Relaxed structures: V2CO

Shear strain was applied to V2CO between [0001] and [1-100]. The strain is the decrease of the right angle between them, in hundredths of a radian. Indices refer to the conventional cell of the ordered crystal (P63/mmc). Only the atoms relaxed in the strained cells.

V2CO (P63/mmc), relaxed in r2SCAN+D3(BJ):
{"group": "P6_3/mmc", "cell": {"a": 2.926, "c": 9.724}, "sites": [["C", "2a", 0, 0, 0], ["O", "2c", "1/3", "2/3", 0.25], ["V", "4f", "1/3", "2/3", 0.6064]]}

V2CO (P63/mmc), relaxed in HISS:
{"group": "P6_3/mmc", "cell": {"a": 2.942, "c": 9.53}, "sites": [["C", "2a", 0, 0, 0], ["O", "2c", "1/3", "2/3", 0.25], ["V", "4f", "1/3", "2/3", 0.6017]]}

V2CO (P63/mmc), +1.2% shear strain between [0001] and [1-100], relaxed in r2SCAN:
{"group": "C2/m", "cell": {"a": 5.091, "b": 2.939, "c": 9.766, "beta": 90.69}, "sites": [["C", "2a", 0, 0, 0], ["C", "2c", 0, 0, 0.5], ["O", "4i", 0.1668, 0.5, 0.25], ["V", "4i", 0.1644, 0.5, 0.8939], ["V", "4i", 0.169, 0.5, 0.6061]]}

V2CO (P63/mmc), +1.2% shear strain between [0001] and [1-100], relaxed in PBEsol:
{"group": "C2/m", "cell": {"a": 5.047, "b": 2.914, "c": 9.757, "beta": 90.69}, "sites": [["C", "2a", 0, 0, 0], ["C", "2c", 0, 0, 0.5], ["O", "4i", 0.1668, 0.5, 0.25], ["V", "4i", 0.1644, 0.5, 0.8931], ["V", "4i", 0.1689, 0.5, 0.6069]]}

V2CO (P63/mmc), +1.2% shear strain between [0001] and [1-100], relaxed in r2SCAN+D3(BJ):
{"group": "C2/m", "cell": {"a": 5.068, "b": 2.926, "c": 9.724, "beta": 90.69}, "sites": [["C", "2a", 0, 0, 0], ["C", "2c", 0, 0, 0.5], ["O", "4i", 0.1668, 0.5, 0.25], ["V", "4i", 0.1644, 0.5, 0.8936], ["V", "4i", 0.1689, 0.5, 0.6064]]}

V2CO (P63/mmc), +1.2% shear strain between [0001] and [1-100], relaxed in HSE06:
{"group": "C2/m", "cell": {"a": 5.057, "b": 2.92, "c": 9.709, "beta": 90.69}, "sites": [["C", "2a", 0, 0, 0], ["C", "2c", 0, 0, 0.5], ["O", "4i", 0.1668, 0.5, 0.25], ["V", "4i", 0.1642, 0.5, 0.8951], ["V", "4i", 0.1691, 0.5, 0.6049]]}

V2CO (P63/mmc), +1.2% shear strain between [0001] and [1-100], relaxed in HISS:
{"group": "C2/m", "cell": {"a": 5.095, "b": 2.942, "c": 9.532, "beta": 90.69}, "sites": [["C", "2a", 0, 0, 0], ["C", "2c", 0, 0, 0.5], ["O", "4i", 0.1668, 0.5, 0.25], ["V", "4i", 0.1644, 0.5, 0.8983], ["V", "4i", 0.169, 0.5, 0.6017]]}

V2CO (P63/mmc), +2.4% shear strain between [0001] and [1-100], relaxed in r2SCAN:
{"group": "C2/m", "cell": {"a": 5.091, "b": 2.939, "c": 9.766, "beta": 91.38}, "sites": [["C", "2a", 0, 0, 0], ["C", "2c", 0, 0, 0.5], ["O", "4i", 0.1672, 0.5, 0.25], ["V", "4i", 0.1621, 0.5, 0.894], ["V", "4i", 0.1713, 0.5, 0.606]]}

V2CO (P63/mmc), +2.4% shear strain between [0001] and [1-100], relaxed in PBEsol:
{"group": "C2/m", "cell": {"a": 5.047, "b": 2.914, "c": 9.757, "beta": 91.38}, "sites": [["C", "2a", 0, 0, 0], ["C", "2c", 0, 0, 0.5], ["O", "4i", 0.1673, 0.5, 0.25], ["V", "4i", 0.1621, 0.5, 0.8931], ["V", "4i", 0.1713, 0.5, 0.6069]]}

V2CO (P63/mmc), +2.4% shear strain between [0001] and [1-100], relaxed in r2SCAN+D3(BJ):
{"group": "C2/m", "cell": {"a": 5.069, "b": 2.926, "c": 9.725, "beta": 91.38}, "sites": [["C", "2a", 0, 0, 0], ["C", "2c", 0, 0, 0.5], ["O", "4i", 0.1672, 0.5, 0.25], ["V", "4i", 0.1622, 0.5, 0.8936], ["V", "4i", 0.1712, 0.5, 0.6064]]}

V2CO (P63/mmc), +2.4% shear strain between [0001] and [1-100], relaxed in HSE06:
{"group": "C2/m", "cell": {"a": 5.057, "b": 2.92, "c": 9.71, "beta": 91.38}, "sites": [["C", "2a", 0, 0, 0], ["C", "2c", 0, 0, 0.5], ["O", "4i", 0.1672, 0.5, 0.25], ["V", "4i", 0.1617, 0.5, 0.8952], ["V", "4i", 0.1716, 0.5, 0.6048]]}

V2CO (P63/mmc), +2.4% shear strain between [0001] and [1-100], relaxed in HISS:
{"group": "C2/m", "cell": {"a": 5.095, "b": 2.942, "c": 9.532, "beta": 91.38}, "sites": [["C", "2a", 0, 0, 0], ["C", "2c", 0, 0, 0.5], ["O", "4i", 0.167, 0.5, 0.25], ["V", "4i", 0.162, 0.5, 0.8983], ["V", "4i", 0.1713, 0.5, 0.6017]]}

V2CO (P63/mmc), +3.6% shear strain between [0001] and [1-100], relaxed in r2SCAN:
{"group": "C2/m", "cell": {"a": 5.092, "b": 2.939, "c": 9.767, "beta": 92.06}, "sites": [["C", "2a", 0, 0, 0], ["C", "2c", 0, 0, 0.5], ["O", "4i", 0.168, 0.5, 0.2499], ["V", "4i", 0.1599, 0.5, 0.8941], ["V", "4i", 0.1737, 0.5, 0.606]]}

V2CO (P63/mmc), +3.6% shear strain between [0001] and [1-100], relaxed in PBEsol:
{"group": "C2/m", "cell": {"a": 5.047, "b": 2.914, "c": 9.758, "beta": 92.06}, "sites": [["C", "2a", 0, 0, 0], ["C", "2c", 0, 0, 0.5], ["O", "4i", 0.1682, 0.5, 0.2499], ["V", "4i", 0.1599, 0.5, 0.8932], ["V", "4i", 0.1736, 0.5, 0.6068]]}

V2CO (P63/mmc), +3.6% shear strain between [0001] and [1-100], relaxed in r2SCAN+D3(BJ):
{"group": "C2/m", "cell": {"a": 5.069, "b": 2.926, "c": 9.725, "beta": 92.06}, "sites": [["C", "2a", 0, 0, 0], ["C", "2c", 0, 0, 0.5], ["O", "4i", 0.168, 0.5, 0.2499], ["V", "4i", 0.16, 0.5, 0.8937], ["V", "4i", 0.1735, 0.5, 0.6063]]}

V2CO (P63/mmc), +3.6% shear strain between [0001] and [1-100], relaxed in HSE06:
{"group": "C2/m", "cell": {"a": 5.058, "b": 2.92, "c": 9.711, "beta": 92.06}, "sites": [["C", "2a", 0, 0, 0], ["C", "2c", 0, 0, 0.5], ["O", "4i", 0.1678, 0.5, 0.2499], ["V", "4i", 0.1592, 0.5, 0.8952], ["V", "4i", 0.1741, 0.5, 0.6047]]}

V2CO (P63/mmc), +3.6% shear strain between [0001] and [1-100], relaxed in HISS:
{"group": "C2/m", "cell": {"a": 5.096, "b": 2.942, "c": 9.533, "beta": 92.06}, "sites": [["C", "2a", 0, 0, 0], ["C", "2c", 0, 0, 0.5], ["O", "4i", 0.1675, 0.5, 0.25], ["V", "4i", 0.1597, 0.5, 0.8984], ["V", "4i", 0.1735, 0.5, 0.6017]]}
